Relaxed surfaces of AlAsTi4Ge2O16 (Cmmm)

Miller indices refer to the conventional cell with roughly a = 12.7 Å, b = 5.8 Å, c = 6.4 Å. A slab's termination, or an adsorbate's site, needn't be the most stable one. Unless it was free, the lattice is the bulk crystal's, which may come from another functional.

A (100) slab (2 Al, 2 As, 4 Ge, 32 O and 8 Ti atoms), relaxed in r2SCAN+rVV10 with the first 20 atoms held:
48
Lattice="5.7691 0 0 0 6.3816 0 0 0 26.82" pbc="T T F"
Al 0 0 11.839
As 2.885 0 11.839
O 1.501 1.2 11.839
O 4.268 1.2 11.839
Ti 1.458 3.191 11.839
Ti 4.311 3.191 11.839
O 1.501 5.181 11.839
O 4.268 5.181 11.839
O 0 3.191 13.103
O 2.885 3.191 13.121
O 2.885 0 13.699
O 0 0 13.76
Ti 1.442 0 15.013
Ti 4.327 0 15.013
O 1.442 1.975 15.013
O 4.327 1.975 15.013
Ge 0 3.191 15.001
Ge 2.885 3.191 15.025
O 1.442 4.407 15.013
O 4.327 4.407 15.013
O 0 0 7.419
O 2.885 0 7.488
O 1.44 2.031 8.471
O 4.329 2.031 8.471
O 1.44 4.351 8.471
O 4.329 4.351 8.471
Ti 1.411 0 8.553
Ti 4.358 0 8.553
Ge 2.885 3.191 8.737
Ge 0 3.191 8.754
O 0 0 9.954
O 2.885 0 10.02
O 2.885 3.191 10.533
O 0 3.191 10.553
O 0 0 16.347
O 2.885 0 16.279
O 0 3.191 16.879
O 2.885 3.191 16.889
As 0 0 18.095
Al 2.885 0 18.072
Ti 1.422 3.191 18.31
Ti 4.347 3.191 18.31
O 1.38 1.145 18.354
O 4.389 1.145 18.354
O 1.38 5.237 18.354
O 4.389 5.237 18.354
O 0 3.191 19.429
O 2.885 3.191 19.396

A (623) slab (8 Al, 8 As, 16 Ge, 128 O and 32 Ti atoms), relaxed in r2SCAN+rVV10:
192
Lattice="10.7328 0 0 -3.2218 16.3619 0 0 0 24.3391" pbc="T T F"
O 3.309 0.413 7.11
O 5.185 4.469 7.188
O 6.993 8.515 7.241
O -1.777 12.663 7.171
O 9.143 1.459 7.342
O 2.187 2.949 7.35
O 4.101 6.984 7.349
O 2.16 9.671 7.341
O 4.16 13.645 7.254
O 6.676 0.523 7.413
O -0.313 8.804 7.385
O 5.888 11.073 7.357
O 1.619 12.931 7.425
O -2.915 15.117 7.359
O 8.628 4.653 7.47
O 0.216 5.688 7.502
Ti 4.977 0.224 7.842
Ti 8.776 8.374 7.817
Ti -0.009 12.502 7.797
Ge 10.224 0.188 7.88
Al 1.359 4.375 7.895
Ti 6.896 4.354 7.87
Ge 3.216 8.371 7.857
As 5.094 12.434 7.916
Ti 2.579 1.545 8.361
Ti 4.449 5.496 8.496
Ti -2.497 13.655 8.483
Ti 6.31 9.469 8.609
Ge 7.854 1.169 8.67
As -0.967 5.266 8.728
Ge 0.887 9.38 8.688
Al 2.787 13.529 8.747
O 0.734 1.076 8.763
O 6.857 2.782 8.79
O 2.601 5.235 8.779
O 8.765 6.845 8.808
O 4.425 9.279 8.779
O -0.102 10.971 8.799
O 6.317 13.29 8.781
O 4.486 1.596 8.923
O 1.702 15.076 8.878
O 0.049 3.777 8.969
O 6.371 5.642 8.995
O 1.924 7.852 8.979
O 8.243 9.68 8.98
O 3.853 11.983 9.024
O -0.582 13.805 8.973
O 5.706 16.018 8.995
O 9.067 2.12 10.045
O 4.529 3.896 10.044
O 8.284 12.042 10.018
O 3.985 14.437 10.039
O 8.628 4.871 10.129
O 0.201 6.192 10.083
O 6.348 7.986 10.079
O -0.272 8.977 10.149
O 2.121 10.333 10.056
O -0.515 16.079 10.06
O 6.685 0.796 10.152
Ge 5.622 2.383 10.224
O 2.181 2.541 10.178
Al 7.522 6.462 10.246
O 4.091 6.669 10.227
Ge -1.357 10.54 10.226
O 5.937 10.725 10.183
O 1.549 13.112 10.201
O 7.812 14.792 10.174
Ti 0.324 2.306 10.288
Ti 2.175 6.397 10.322
Ti 4.058 10.471 10.339
As 0.492 14.643 10.251
Ti 5.999 14.587 10.321
O 6.759 3.241 11.425
Ti 8.651 3.298 11.401
Ge 3.322 3.416 11.398
O 8.639 7.34 11.444
Ti -0.231 7.409 11.434
As 5.199 7.481 11.429
O -0.233 11.403 11.424
Ti 1.644 11.523 11.423
Ge 7.082 11.598 11.401
O 1.633 15.453 11.429
Ti 3.538 15.592 11.405
Al -1.767 15.694 11.414
O 0.235 0.81 11.507
O 2.168 4.899 11.491
O 4.101 8.954 11.477
O 5.915 13.077 11.485
O 4.429 1.903 11.562
O -0.155 3.517 11.645
O 6.279 6.044 11.589
O 1.712 7.602 11.643
O 8.181 10.089 11.583
O -0.638 14.148 11.565
O 3.589 11.681 11.679
O 5.493 15.805 11.682
O 2.578 0.232 12.696
O 4.444 4.317 12.695
O 6.307 8.391 12.658
O 8.211 12.515 12.66
O 8.743 1.79 12.75
O 2.121 2.935 12.848
O -0.14 5.931 12.778
O 4.054 7.024 12.832
O 1.706 10.048 12.774
O 3.619 14.106 12.756
Ti 4.52 0.425 12.905
As 9.823 0.352 12.91
O 6.383 0.494 12.895
Ge 0.967 4.418 12.941
Ti 6.371 4.536 12.938
O 8.262 4.593 12.914
Al 2.834 8.502 12.925
Ti 8.262 8.604 12.935
O -0.566 8.743 12.91
O 5.885 11.119 12.854
Ge 4.718 12.598 12.938
Ti -0.577 12.672 12.916
O 1.3 12.793 12.915
O 7.699 15.242 12.862
Ti 2.114 1.437 14.017
Ti 5.802 9.609 14.018
Ti 7.742 13.725 14
O 0.198 1.165 14.112
Al 7.5 1.372 14.093
Ti 3.965 5.528 14.051
Ge 9.4 5.451 14.115
As 0.575 9.552 14.088
O -0.482 11.084 14.139
Ge 2.425 13.655 14.113
O 6.394 2.963 14.21
O 2.108 5.293 14.161
O 8.337 7.038 14.188
O 3.988 9.404 14.165
O 5.863 13.47 14.156
O 1.339 15.219 14.19
O 4.088 1.642 14.256
O -0.24 3.938 14.295
O 5.955 5.714 14.294
O 1.582 8.117 14.279
O 7.815 9.759 14.3
O 3.516 12.153 14.321
O -1.053 13.863 14.283
O 5.452 16.209 14.26
O 8.651 2.192 15.344
O 6.094 8.177 15.344
O 7.947 12.213 15.315
O 4.241 4.057 15.37
O -0.197 6.238 15.416
O 1.65 10.391 15.366
O 3.557 14.516 15.359
O -0.857 16.344 15.36
O 6.257 0.989 15.531
O 8.165 5.052 15.549
O -0.635 9.12 15.461
O 1.169 13.225 15.54
O 1.688 2.599 15.56
As 5.256 2.568 15.611
O 3.555 6.758 15.576
Al -1.72 10.667 15.592
O 5.483 10.906 15.559
O 7.375 14.917 15.56
Ge 7.168 6.665 15.669
Ti 5.49 14.727 15.73
Ge 0.18 14.816 15.651
Ti -0.16 2.337 15.844
Ti 3.564 10.541 15.856
Ti 1.71 6.289 15.978
Al 2.93 3.458 16.444
As 6.706 11.762 16.423
Ti 8.126 3.48 16.469
Ti -0.688 7.61 16.497
Ge 4.798 7.646 16.46
Ti 1.077 11.693 16.543
Ge -2.148 15.825 16.482
Ti 3.024 15.821 16.523
O 4.073 2.146 16.837
O 6.394 3.181 16.87
O 8.346 7.311 16.926
O -0.552 11.265 16.914
O 0.188 0.849 16.99
O 2.102 4.885 16.99
O 5.879 6.375 16.997
O 3.982 9.079 16.98
O 5.912 13.123 16.982
O -1.093 14.525 16.999
O 1.38 15.392 16.954
O 7.64 10.551 17.085
O 4.807 15.68 17.098
O 9.837 3.365 17.151
O 0.98 7.421 17.229
O 2.844 11.533 17.168

A (201) slab (3 Al, 3 As, 6 Ge, 48 O and 12 Ti atoms), relaxed in r2SCAN+rVV10 with the first 24 atoms held:
72
Lattice="5.7691 0 0 -2.8846 9.0018 0 0 0 27.7415" pbc="T T F"
O 1.384 3.72 11.862
O 4.385 3.72 11.862
O -1.442 8.209 11.851
O 1.442 8.209 11.851
Ge 0 0.061 12.717
Ge 2.885 0.078 12.7
As 0 4.571 12.709
Al 2.885 4.571 12.709
O 1.442 0.932 13.566
O 4.327 0.932 13.566
O -1.384 5.421 13.555
O 1.384 5.421 13.555
O 0 3.259 14.027
O 0 7.737 14.05
O 2.885 3.215 14.071
O 2.885 7.724 14.063
Ti 1.442 2.332 14.959
Ti 4.327 2.332 14.959
Ti -1.427 6.833 14.959
Ti 1.427 6.833 14.959
O 0 1.448 15.847
O 2.885 1.405 15.891
O 0 5.928 15.868
O 2.885 5.941 15.855
O 1.444 3.929 7.207
O 4.325 3.929 7.207
O -1.517 8.429 7.274
O 1.517 8.429 7.274
Ge 0 4.458 8.171
Ge 2.885 4.456 8.182
Al 0 8.949 8.235
As 2.885 8.944 8.203
O 1.391 1.026 8.99
O 4.379 1.026 8.99
O -1.446 5.545 8.964
O 1.446 5.545 8.964
O 0 3.273 9.56
O 2.885 3.256 9.567
O 0 7.734 9.592
O 2.885 7.794 9.559
Ti 1.429 2.3 10.441
Ti 4.34 2.3 10.441
Ti -1.439 6.787 10.445
Ti 1.439 6.787 10.445
O 0 1.404 11.344
O 2.885 1.425 11.34
O 2.885 5.917 11.322
O 0 5.876 11.366
O 1.443 3.738 16.367
O 4.326 3.738 16.367
O -1.395 8.253 16.361
O 1.395 8.253 16.361
Al 0 0.099 17.212
As 2.885 0.071 17.196
Ge 0 4.577 17.232
Ge 2.885 4.587 17.224
O 1.497 1.021 18.01
O 4.272 1.021 18.01
O -1.438 5.543 18.043
O 1.438 5.543 18.043
O 0 3.415 18.638
O 2.885 3.429 18.637
O 0 7.95 18.554
O 2.885 7.941 18.652
Ti 1.451 2.253 19.407
Ti 4.318 2.253 19.407
Ti -1.476 6.806 19.416
Ti 1.476 6.806 19.416
O 0 1.708 20.377
O 2.885 1.759 20.42
O 2.885 6.189 20.393
O 0 6.447 20.438

A (001) slab (2 Al, 2 As, 4 Ge, 32 O and 8 Ti atoms), relaxed in r2SCAN+rVV10 with the first 20 atoms held:
48
Lattice="5.7691 0 0 -2.8846 6.3488 0 0 0 26.6889" pbc="T T F"
Ti 1.458 0 11.741
Ti 4.311 0 11.741
O 0 1.264 11.741
O 2.885 1.283 11.741
Ge 0 3.162 11.741
Ge 2.885 3.187 11.741
O 0 5.066 11.741
O 2.885 5.085 11.741
O -1.442 3.174 12.957
O 1.442 3.174 12.957
O 1.501 0 13.732
O 4.268 0 13.732
Al 0 0 14.932
As 2.885 0 14.932
O 0 1.922 14.932
O 2.885 1.86 14.932
Ti -1.442 3.174 14.932
Ti 1.442 3.174 14.932
O 2.885 4.427 14.932
O 0 4.489 14.932
O 1.518 0 7.356
O 4.251 0 7.356
Al 0 0 8.399
As 2.885 0 8.403
O 0 1.97 8.38
O 2.885 4.378 8.38
O 2.885 1.931 8.469
O 0 4.418 8.469
Ti -1.442 3.174 8.664
Ti 1.442 3.174 8.664
O 1.492 0 9.784
O 4.277 0 9.784
O -1.442 3.174 10.511
O 1.442 3.174 10.511
O 1.496 0 16.136
O 4.274 0 16.136
O -1.442 3.174 16.889
O 1.442 3.174 16.889
Ti 1.452 0 17.987
Ti 4.317 0 17.987
O 0 1.213 18.226
O 2.885 5.136 18.226
O 2.885 1.216 18.256
Ge 0 3.164 18.284
Ge 2.885 3.185 18.284
O 0 5.133 18.256
O -1.442 3.174 19.361
O 1.442 3.174 19.361

A (100) slab (3 Al, 3 As, 6 Ge, 48 O and 12 Ti atoms), relaxed in r2SCAN+rVV10 with the first 28 atoms held:
72
Lattice="5.7691 0 0 0 6.3816 0 0 0 33.1688" pbc="T T F"
O 0 3.191 13.103
O 2.885 3.191 13.121
O 2.885 0 13.699
O 0 0 13.76
Ti 1.442 0 15.013
Ti 4.327 0 15.013
O 1.442 1.975 15.013
O 4.327 1.975 15.013
Ge 0 3.191 15.001
Ge 2.885 3.191 15.025
O 1.442 4.407 15.013
O 4.327 4.407 15.013
O 0 0 16.327
O 2.885 0 16.266
O 0 3.191 16.905
O 2.885 3.191 16.923
As 0 0 18.187
Al 2.885 0 18.187
O 1.384 1.2 18.187
O 4.385 1.2 18.187
Ti 1.427 3.191 18.187
Ti 4.342 3.191 18.187
O 1.384 5.181 18.187
O 4.385 5.181 18.187
O 0 3.191 19.47
O 2.885 3.191 19.451
O 0 0 20.048
O 2.885 0 20.109
O 0 0 7.379
O 2.885 0 7.456
Ti 1.408 0 8.512
Ti 4.361 0 8.512
O 1.44 2.029 8.484
O 4.329 2.029 8.484
O 1.44 4.352 8.484
O 4.329 4.352 8.484
Ge 0 3.191 8.786
Ge 2.885 3.191 8.77
O 0 0 9.919
O 2.885 0 9.988
O 0 3.191 10.575
O 2.885 3.191 10.556
Al 0 0 11.775
As 2.885 0 11.769
O 1.497 1.219 11.846
O 4.272 1.219 11.846
O 1.497 5.162 11.846
O 4.272 5.162 11.846
Ti 1.456 3.191 11.886
Ti 4.313 3.191 11.886
Ti 1.435 0 21.306
Ti 4.334 0 21.306
O 1.444 1.956 21.355
O 4.325 1.956 21.355
Ge 0 3.191 21.449
Ge 2.885 3.191 21.424
O 1.444 4.425 21.355
O 4.325 4.425 21.355
O 0 0 22.6
O 2.885 0 22.671
O 0 3.191 23.278
O 2.885 3.191 23.265
Al 0 0 24.385
As 2.885 0 24.407
O 1.505 1.147 24.688
O 4.264 1.147 24.688
Ti 1.462 3.191 24.703
Ti 4.307 3.191 24.703
O 1.505 5.235 24.688
O 4.264 5.235 24.688
O 0 3.191 25.784
O 2.885 3.191 25.818
